Relaxed structures from a DFT study of one Mg atom on free-standing monolayer 1H-MoSe2 with one Se vacancy in the upper face

They can include metastable forms and reference structures, such as a clean host or a free molecule. Learned potentials proposed many of the starting structures, and made any amorphous part.

A slab (MgMo27Se53), relaxed in r2SCAN+rVV10:
81
Lattice="14.8664 8.5831 0 -14.8664 8.5831 0 0 0 17" pbc="T T F"
Mg -0.012 15.208 5.856
Se -0.016 0.04 7.63
Se -1.681 2.895 7.724
Se -11.557 8.615 7.745
Se 11.531 8.608 7.727
Se -1.699 14.274 7.712
Se 1.712 14.255 7.691
Se -4.968 2.874 7.805
Se 1.666 2.856 7.754
Se 4.959 2.867 7.818
Se -9.877 5.722 7.792
Se -6.599 5.729 7.823
Se -3.312 5.734 7.815
Se 0 5.729 7.8
Se 3.305 5.714 7.822
Se 6.597 5.72 7.83
Se 9.884 5.724 7.796
Se -8.254 8.592 7.818
Se -4.961 8.585 7.833
Se -1.659 8.578 7.818
Se 1.658 8.571 7.817
Se 4.957 8.571 7.832
Se 8.244 8.585 7.813
Se -6.613 11.445 7.829
Se -3.317 11.428 7.805
Se 0.001 11.412 7.779
Se 3.321 11.416 7.801
Se 6.611 11.44 7.82
Mo 1.572 0.906 9.346
Mo -1.61 0.973 9.31
Mo 0.058 15.291 9.27
Mo -3.294 3.808 9.45
Mo -0.006 3.78 9.413
Mo -11.576 6.698 9.395
Mo 11.572 6.712 9.401
Mo 9.921 9.543 9.442
Mo -1.635 12.401 9.423
Mo 1.646 12.399 9.422
Mo -6.607 3.82 9.476
Mo 3.287 3.791 9.462
Mo 6.602 3.814 9.487
Mo -8.258 6.682 9.471
Mo -4.953 6.676 9.488
Mo -1.653 6.668 9.47
Mo 1.649 6.663 9.473
Mo 4.948 6.665 9.491
Mo 8.258 6.68 9.473
Mo -9.933 9.537 9.456
Mo -6.614 9.541 9.489
Mo -3.302 9.541 9.48
Mo 0.002 9.533 9.464
Mo 3.302 9.532 9.479
Mo 6.608 9.536 9.484
Mo -4.948 12.41 9.467
Mo 4.95 12.403 9.46
Se 11.675 8.607 11.04
Se -1.564 14.41 11.002
Se 1.606 14.39 11.032
Se 1.583 2.75 11.068
Se -1.604 2.774 11.068
Se -4.938 2.853 11.115
Se -9.95 5.748 11.094
Se -6.613 5.724 11.139
Se -3.291 5.699 11.131
Se -0.003 5.673 11.105
Se 3.284 5.69 11.136
Se 6.613 5.723 11.144
Se 9.955 5.756 11.101
Se -11.682 8.574 11.058
Se -8.29 8.587 11.133
Se -4.954 8.589 11.144
Se -1.645 8.58 11.13
Se 1.645 8.576 11.132
Se 4.953 8.582 11.143
Se 8.287 8.591 11.127
Se -9.934 11.429 11.13
Se -6.597 11.457 11.139
Se -3.274 11.478 11.115
Se 0.003 11.47 11.097
Se 3.281 11.468 11.112
Se 6.599 11.454 11.131

A slab (MgMo27Se53), relaxed in r2SCAN+rVV10:
81
Lattice="14.8664 8.5831 0 -14.8664 8.5831 0 0 0 17" pbc="T T F"
Mg 13.147 7.591 5.838
Se 0.012 0.008 7.643
Se -1.667 2.906 7.725
Se 11.527 8.607 7.741
Se -1.649 14.264 7.741
Se 1.682 14.27 7.725
Se -4.974 2.884 7.815
Se 1.675 2.857 7.772
Se 4.96 2.864 7.836
Se -9.894 5.72 7.815
Se -6.608 5.731 7.84
Se -3.312 5.735 7.829
Se 0.006 5.738 7.815
Se 3.308 5.719 7.839
Se 6.598 5.72 7.846
Se 9.889 5.71 7.802
Se -11.555 8.606 7.772
Se -8.26 8.589 7.839
Se -1.655 8.58 7.839
Se 1.659 8.579 7.84
Se 8.232 8.586 7.824
Se -6.614 11.438 7.846
Se -3.314 11.42 7.824
Se 0.01 11.417 7.815
Se 3.31 11.432 7.829
Se 6.603 11.443 7.839
Se -4.963 8.581 7.851
Se 4.95 8.578 7.851
Mo -1.591 0.988 9.307
Mo 0.062 15.297 9.308
Mo 1.575 0.909 9.369
Mo 0 3.788 9.424
Mo -11.586 6.69 9.424
Mo 11.58 6.687 9.405
Mo -6.61 3.821 9.491
Mo -3.292 3.803 9.457
Mo 3.293 3.796 9.479
Mo 6.604 3.813 9.503
Mo -8.266 6.681 9.492
Mo -4.956 6.672 9.503
Mo -1.65 6.667 9.486
Mo 1.653 6.668 9.492
Mo 4.95 6.67 9.508
Mo 8.266 6.681 9.482
Mo -9.933 9.537 9.479
Mo -6.615 9.536 9.508
Mo -3.304 9.536 9.5
Mo 0.004 9.533 9.491
Mo 3.3 9.539 9.503
Mo 6.606 9.537 9.5
Mo 9.908 9.55 9.453
Mo -4.947 12.402 9.482
Mo -1.642 12.389 9.453
Mo 1.647 12.415 9.457
Mo 4.949 12.404 9.486
Se 11.682 8.606 11.028
Se -1.572 14.398 11.027
Se -1.596 2.772 11.076
Se 1.587 2.758 11.083
Se 4.935 2.85 11.149
Se -4.937 2.851 11.126
Se -9.952 5.746 11.12
Se -3.291 5.691 11.141
Se 0 5.675 11.121
Se 9.961 5.752 11.11
Se -11.684 8.578 11.083
Se 8.29 8.591 11.139
Se -3.282 11.468 11.139
Se 0 11.466 11.126
Se 3.283 11.471 11.141
Se 1.604 14.399 11.076
Se -6.616 5.722 11.156
Se 3.289 5.694 11.154
Se 6.62 5.726 11.156
Se -8.291 8.585 11.154
Se -4.956 8.582 11.162
Se -1.647 8.574 11.15
Se 1.647 8.576 11.156
Se 4.954 8.584 11.162
Se -6.598 11.454 11.156
Se 6.601 11.453 11.15

A slab (MgMo27Se53), relaxed in r2SCAN+rVV10:
81
Lattice="14.8664 8.5831 0 -14.8664 8.5831 0 0 0 17" pbc="T T F"
Mg 1.632 0.942 5.88
Se 14.777 8.532 7.614
Se -1.717 2.894 7.678
Se 1.631 2.891 7.7
Se -11.547 8.551 7.7
Se 11.515 8.58 7.717
Se 1.648 14.232 7.678
Se -1.679 14.266 7.717
Se 4.956 2.862 7.769
Se -6.627 5.714 7.795
Se -3.341 5.734 7.784
Se -0.034 5.743 7.765
Se 3.294 5.721 7.785
Se 6.594 5.715 7.802
Se 9.89 5.71 7.782
Se -8.265 8.576 7.785
Se -4.978 8.582 7.808
Se -1.681 8.584 7.797
Se 1.636 8.57 7.795
Se 4.943 8.565 7.808
Se 8.236 8.57 7.793
Se -6.621 11.436 7.802
Se -3.327 11.431 7.793
Se -0.022 11.415 7.779
Se 3.295 11.406 7.784
Se 6.594 11.418 7.797
Se 9.875 11.44 7.779
Se 4.957 14.266 7.765
Mo 1.545 0.892 9.276
Mo -1.629 0.993 9.28
Mo 0.045 15.259 9.28
Mo -3.319 3.804 9.415
Mo -0.051 3.787 9.369
Mo 3.281 3.782 9.411
Mo -8.291 6.667 9.439
Mo -1.68 6.668 9.441
Mo 1.628 6.653 9.439
Mo 11.575 6.683 9.395
Mo -9.951 9.534 9.411
Mo 9.907 9.53 9.424
Mo -1.66 12.398 9.424
Mo 1.635 12.39 9.415
Mo 4.935 12.377 9.441
Mo 3.254 15.229 9.369
Mo 6.586 3.803 9.452
Mo -4.981 6.669 9.458
Mo 4.936 6.655 9.46
Mo 8.252 6.667 9.453
Mo -6.635 9.53 9.46
Mo -3.325 9.536 9.463
Mo -0.019 9.523 9.45
Mo 3.285 9.518 9.458
Mo 6.596 9.519 9.463
Mo -4.967 12.396 9.453
Mo 8.238 12.389 9.45
Se 1.556 2.736 10.998
Se -1.629 2.786 11.038
Se -11.72 8.563 10.998
Se 11.671 8.603 11.017
Se -1.581 14.389 11.017
Se 1.598 14.363 11.038
Se 4.907 2.833 11.087
Se -6.642 5.715 11.109
Se -3.319 5.693 11.099
Se -0.028 5.667 11.07
Se 3.266 5.67 11.095
Se 6.597 5.708 11.114
Se 9.94 5.739 11.089
Se -8.323 8.577 11.095
Se -4.981 8.578 11.12
Se -1.67 8.569 11.112
Se 1.628 8.556 11.109
Se 4.938 8.564 11.12
Se 8.276 8.575 11.109
Se -6.625 11.443 11.114
Se 3.271 11.445 11.099
Se 6.587 11.436 11.112
Se 9.911 11.429 11.089
Se -3.302 11.463 11.108
Se -0.013 11.452 11.089
Se 4.894 14.309 11.07

A slab (MgMo27Se53), relaxed in r2SCAN+rVV10:
81
Lattice="14.8664 8.5831 0 -14.8664 8.5831 0 0 0 17" pbc="T T F"
Mg -13.182 7.623 5.835
Se -1.689 2.898 7.742
Se 14.821 8.58 7.652
Se 1.671 14.246 7.715
Se -1.678 14.285 7.742
Se -4.968 2.869 7.827
Se 1.653 2.861 7.758
Se 4.965 2.876 7.832
Se -9.884 5.709 7.801
Se -6.602 5.727 7.84
Se -3.316 5.737 7.833
Se -0.006 5.739 7.815
Se 3.305 5.714 7.84
Se 9.899 5.724 7.824
Se -11.558 8.616 7.766
Se -8.245 8.593 7.832
Se -1.661 8.586 7.839
Se 1.655 8.574 7.838
Se 8.253 8.582 7.838
Se 11.54 8.601 7.77
Se -6.608 11.449 7.85
Se -3.311 11.442 7.833
Se -0.008 11.418 7.813
Se 3.319 11.409 7.821
Se 6.613 11.432 7.84
Se 6.606 5.723 7.851
Se -4.957 8.591 7.853
Se 4.961 8.567 7.853
Mo -1.594 0.994 9.34
Mo 0.037 15.278 9.303
Mo 1.544 0.92 9.352
Mo -0.015 3.789 9.425
Mo 11.586 6.697 9.434
Mo 3.283 15.262 9.404
Mo -6.609 3.819 9.495
Mo -3.298 3.812 9.469
Mo 3.283 3.784 9.474
Mo 6.603 3.816 9.505
Mo -8.267 6.683 9.483
Mo -4.957 6.679 9.505
Mo -1.656 6.673 9.489
Mo 1.647 6.664 9.49
Mo 4.95 6.662 9.51
Mo 8.265 6.679 9.499
Mo -9.921 9.545 9.471
Mo -6.613 9.542 9.507
Mo -3.302 9.547 9.504
Mo 0 9.533 9.489
Mo 3.304 9.528 9.499
Mo 6.612 9.531 9.506
Mo 9.923 9.543 9.471
Mo -4.949 12.409 9.495
Mo -1.639 12.415 9.457
Mo 1.652 12.389 9.451
Mo 4.949 12.397 9.478
Se -1.605 2.79 11.092
Se 1.569 2.75 11.08
Se 4.93 2.845 11.145
Se -4.94 2.857 11.138
Se -3.296 5.704 11.148
Se -0.006 5.678 11.121
Se 3.281 5.683 11.15
Se 9.956 5.752 11.131
Se -11.691 8.577 11.052
Se -8.293 8.587 11.148
Se 11.686 8.612 11.063
Se -3.278 11.478 11.144
Se 0.006 11.466 11.124
Se 3.287 11.46 11.136
Se 4.909 14.328 11.106
Se -1.566 14.406 11.052
Se 1.61 14.379 11.055
Se -6.621 5.727 11.153
Se 6.614 5.721 11.165
Se -4.955 8.59 11.164
Se -1.648 8.58 11.153
Se 1.646 8.572 11.152
Se 4.954 8.576 11.164
Se 8.29 8.589 11.154
Se -6.601 11.454 11.161
Se 6.599 11.452 11.15

A slab (MgMo27Se53), relaxed in r2SCAN+rVV10:
81
Lattice="14.8664 8.5831 0 -14.8664 8.5831 0 0 0 17" pbc="T T F"
Mg -0.053 15.128 6.145
Se -2.048 14.089 6.972
Se -0.051 0.124 7.289
Se -1.732 2.941 7.336
Se 1.654 3.017 7.269
Se 11.472 8.644 7.303
Se -4.996 2.888 7.446
Se -9.796 5.661 7.44
Se 9.795 5.701 7.411
Se -0.042 5.79 7.416
Se 0.004 11.396 7.397
Se -6.598 5.736 7.509
Se 3.309 5.742 7.457
Se 6.573 5.675 7.492
Se -3.35 5.76 7.466
Se -11.605 8.527 7.464
Se 4.967 8.546 7.476
Se -8.312 8.588 7.534
Se -5.009 8.593 7.522
Se -1.707 8.592 7.463
Se 1.647 8.576 7.452
Se 8.218 8.559 7.454
Se -9.933 11.392 7.495
Se -6.654 11.414 7.51
Se -3.355 11.388 7.454
Se 3.357 11.384 7.452
Se 6.625 11.413 7.488
Se 1.751 14.238 7.563
Mo -1.692 1.008 8.901
Mo 1.499 1.164 8.906
Mo 11.544 6.75 8.911
Mo -0.031 3.834 9.006
Mo -1.618 12.42 8.981
Mo -3.314 3.827 9.088
Mo 3.258 3.813 9.085
Mo -1.685 6.69 9.113
Mo 1.629 6.673 9.098
Mo 4.945 6.653 9.144
Mo 8.233 6.658 9.124
Mo -10.033 9.489 9.14
Mo -0.028 9.528 9.097
Mo 3.317 9.499 9.12
Mo 6.609 9.506 9.14
Mo 9.898 9.54 9.066
Mo 1.663 12.252 9.104
Mo -4.967 12.408 9.108
Mo 4.985 12.369 9.144
Mo 8.261 12.393 9.145
Mo 3.459 15.101 9.125
Mo -8.258 6.659 9.168
Mo -4.963 6.686 9.17
Mo -6.655 9.533 9.192
Mo -3.333 9.543 9.153
Mo -8.301 12.367 9.168
Mo 0.803 15.847 9.293
Se -1.322 14.635 10.317
Se 11.654 8.585 10.63
Se -1.617 2.788 10.671
Se 1.547 2.866 10.708
Se -0.031 5.696 10.728
Se 10.013 5.782 10.697
Se -12.089 8.448 10.678
Se -3.24 11.539 10.729
Se -0.062 11.458 10.731
Se 4.852 2.816 10.789
Se -6.595 5.71 10.824
Se -3.294 5.7 10.791
Se 3.262 5.7 10.769
Se 6.6 5.704 10.81
Se -8.365 8.577 10.825
Se -4.972 8.6 10.837
Se -1.661 8.586 10.784
Se 1.624 8.57 10.761
Se 4.953 8.553 10.8
Se 8.292 8.567 10.774
Se 3.314 11.375 10.788
Se 6.626 11.406 10.804
Se 9.935 11.418 10.762
Se -6.606 11.467 10.815
Se 1.784 14.122 10.843
Se 5.022 14.246 10.855

A slab (MgMo27Se53), relaxed in r2SCAN+rVV10:
81
Lattice="14.8664 8.5831 0 -14.8664 8.5831 0 0 0 17" pbc="T T F"
Se 14.836 8.586 5.824
Se 1.659 2.841 5.929
Se -1.665 2.888 5.917
Se -11.589 8.606 5.917
Se 11.559 8.584 5.939
Se -1.649 14.292 5.911
Se 1.645 14.29 5.888
Se -4.958 2.862 5.998
Se 4.953 2.861 5.971
Se -9.91 5.722 5.952
Se -6.613 5.725 5.98
Se -3.308 5.721 5.985
Se 0.01 5.733 5.962
Se 3.311 5.718 5.975
Se 6.612 5.72 5.987
Se -8.274 8.589 5.972
Se -4.963 8.579 5.989
Se -1.654 8.581 5.978
Se 1.661 8.586 5.973
Se 4.965 8.582 5.989
Se 8.27 8.585 5.99
Se -6.613 11.437 5.98
Se -3.307 11.436 5.97
Se 0 11.438 5.959
Se 3.303 11.441 5.964
Se 6.606 11.443 5.98
Se -4.955 14.295 5.967
Mo -1.591 0.972 7.515
Mo -13.308 9.473 7.534
Mo 0.038 15.312 7.496
Mo -6.626 3.827 7.639
Mo -3.289 3.812 7.636
Mo 0.016 3.799 7.585
Mo 3.294 3.795 7.62
Mo -8.276 6.683 7.626
Mo -4.96 6.67 7.646
Mo -1.646 6.671 7.633
Mo 1.659 6.676 7.629
Mo 4.956 6.669 7.643
Mo 8.273 6.673 7.64
Mo -9.947 9.535 7.617
Mo -6.623 9.533 7.64
Mo -3.304 9.538 7.638
Mo 0.005 9.539 7.627
Mo 3.305 9.545 7.635
Mo 6.617 9.539 7.647
Mo 9.929 9.531 7.639
Mo -8.264 12.391 7.638
Mo -4.954 12.393 7.631
Mo -1.641 12.405 7.606
Mo 1.645 12.418 7.603
Mo 4.943 12.404 7.623
Mo -3.269 15.244 7.588
Mo 3.269 15.273 7.571
Se 1.609 2.762 9.236
Se -11.686 8.569 9.236
Se 11.698 8.574 9.235
Se -1.566 14.372 9.221
Se 1.607 14.394 9.234
Se -1.576 2.79 9.255
Se -4.962 2.868 9.29
Se -6.633 5.738 9.296
Se -3.291 5.718 9.299
Se 0.016 5.699 9.269
Se 3.295 5.699 9.289
Se 6.614 5.716 9.296
Se -8.301 8.586 9.286
Se -4.962 8.586 9.296
Se -1.644 8.584 9.289
Se 1.653 8.586 9.29
Se 4.954 8.584 9.297
Se 8.28 8.576 9.303
Se -9.932 11.43 9.286
Se -6.609 11.442 9.295
Se -3.286 11.46 9.284
Se 0.005 11.463 9.271
Se 3.283 11.471 9.28
Se 6.582 11.456 9.295
Se -4.917 14.305 9.274
Se 4.908 14.329 9.258
Mg 11.58 10.47 11.176

A slab (MgMo27Se53), relaxed in r2SCAN+rVV10:
81
Lattice="14.8664 8.5831 0 -14.8664 8.5831 0 0 0 17" pbc="T T F"
Se -0.008 0.013 6.659
Se -1.668 2.905 6.695
Se 1.65 2.906 6.693
Se -11.54 8.587 6.693
Se 11.525 8.588 6.695
Se -1.684 14.296 6.694
Se 1.667 14.296 6.693
Se -4.964 2.875 6.765
Se 4.947 2.875 6.765
Se -9.906 5.727 6.758
Se -6.61 5.735 6.772
Se -3.315 5.739 6.768
Se 3.298 5.739 6.768
Se 6.593 5.735 6.772
Se 9.889 5.728 6.757
Se -0.009 5.75 6.758
Se -8.263 8.597 6.768
Se -4.964 8.596 6.781
Se -1.663 8.601 6.772
Se 1.646 8.601 6.772
Se 4.947 8.596 6.781
Se 8.246 8.597 6.768
Se -6.62 11.452 6.772
Se -3.314 11.452 6.767
Se -0.008 11.456 6.765
Se 3.297 11.452 6.768
Se 6.603 11.452 6.772
Mo -1.662 0.968 8.294
Mo 1.648 0.969 8.291
Mo -0.008 15.268 8.292
Mo -6.613 3.826 8.429
Mo -3.299 3.818 8.41
Mo -0.009 3.812 8.381
Mo 3.281 3.818 8.409
Mo 6.596 3.826 8.429
Mo -11.586 6.697 8.38
Mo -8.267 6.69 8.424
Mo -4.961 6.685 8.435
Mo -1.661 6.689 8.424
Mo 1.644 6.689 8.424
Mo 4.944 6.685 8.435
Mo 8.25 6.689 8.424
Mo 11.568 6.697 8.38
Mo -9.935 9.543 8.409
Mo -6.621 9.549 8.435
Mo 6.604 9.549 8.435
Mo 9.918 9.543 8.41
Mo -3.31 9.554 8.435
Mo -0.008 9.553 8.429
Mo 3.294 9.554 8.435
Mo -4.964 12.41 8.423
Mo -1.659 12.427 8.409
Mo 1.642 12.427 8.409
Mo 4.947 12.41 8.423
Se -1.617 2.811 10.041
Se 1.599 2.81 10.039
Se -11.649 8.59 10.04
Se 11.632 8.59 10.04
Se -1.627 14.388 10.039
Se 1.61 14.388 10.04
Se -4.949 2.865 10.071
Se 4.932 2.865 10.071
Se -9.941 5.747 10.061
Se -6.619 5.734 10.088
Se -3.302 5.718 10.081
Se -0.009 5.711 10.062
Se 3.285 5.717 10.081
Se 6.602 5.734 10.088
Se 9.923 5.747 10.061
Se -8.289 8.596 10.081
Se -4.964 8.596 10.091
Se -1.657 8.595 10.088
Se 1.641 8.595 10.088
Se 4.947 8.596 10.091
Se 8.272 8.596 10.081
Se -6.616 11.461 10.088
Se -3.302 11.475 10.081
Se -0.009 11.474 10.07
Se 3.285 11.475 10.081
Se 6.599 11.46 10.088
Mg -0.003 0.012 10.341
